Relaxed point defects in Zr3O (R32)

Each is one defect in a periodic cell, named by the atoms that it adds and removes. Nearby atoms may have rearranged, and its site needn't be the most stable one. Unless it was free, the lattice is the bulk crystal's, which may come from another functional.

One interstitial N atom (NO16Zr48), relaxed in LDA with the lattice free:
65
Lattice="-5.5415 -9.5982 0 -5.5415 9.5982 0 0 -25.5953 -10.2315" pbc="T T T"
Zr -3.711 -28.778 -10.223
Zr -9.211 -25.591 -10.223
Zr -3.701 -22.421 -10.223
O -5.541 -31.996 -8.956
O -8.303 -27.204 -8.969
O -2.768 -27.185 -8.969
O -5.552 -22.401 -8.969
Zr -4.603 -23.961 -7.671
Zr -7.371 -22.436 -7.677
Zr -4.663 -20.81 -7.664
Zr -7.376 -19.152 -7.664
Zr -1.822 -19.164 -7.677
Zr -10.135 -17.629 -7.671
Zr -4.584 -17.632 -7.664
Zr -7.431 -15.994 -7.677
Zr -1.885 -16.005 -7.671
Zr -4.602 -14.363 -7.668
Zr -7.365 -12.83 -7.668
Zr -4.656 -11.204 -7.668
O -5.541 -19.198 -6.402
O -8.308 -14.4 -6.402
O -2.771 -14.395 -6.402
O -5.544 -9.602 -6.402
Zr -6.489 -20.758 -5.12
Zr -3.716 -19.239 -5.12
Zr -6.418 -17.597 -5.12
Zr -9.259 -15.961 -5.122
Zr -3.712 -15.955 -5.12
Zr -6.484 -14.442 -5.121
Zr -0.944 -14.438 -5.122
Zr -9.189 -12.805 -5.12
Zr -3.647 -12.794 -5.121
Zr -6.492 -11.161 -5.121
Zr -3.722 -9.637 -5.12
Zr -6.42 -7.999 -5.122
O -5.527 -16.006 -3.831
O -8.325 -11.208 -3.831
O -2.771 -11.184 -3.831
O -5.541 -6.4 -3.841
Zr -4.66 -14.395 -2.569
Zr -7.364 -12.764 -2.569
Zr -4.6 -11.238 -2.569
Zr -7.416 -9.591 -2.584
Zr -4.587 -7.961 -2.572
Zr -7.37 -6.446 -2.572
Zr -1.841 -6.428 -2.584
Zr -4.666 -4.794 -2.572
Zr -7.367 -3.182 -2.584
Zr -4.621 -1.593 -2.555
Zr -7.38 -0.002 -2.555
Zr -4.623 1.591 -2.555
O -5.542 -3.197 -1.278
N -5.541 -0.002 -1.303
O -8.308 1.597 -1.278
O -2.773 1.596 -1.278
O -5.541 6.397 -1.272
Zr -6.488 -7.962 -0.004
Zr -3.715 -6.44 -0.004
Zr -6.42 -4.799 -0.004
Zr -9.25 -3.169 0
Zr -6.465 -1.587 -0.02
Zr -0.944 -1.63 0
Zr -3.706 -0.009 -0.02
Zr -6.452 1.591 -0.02
Zr -6.429 4.794 0
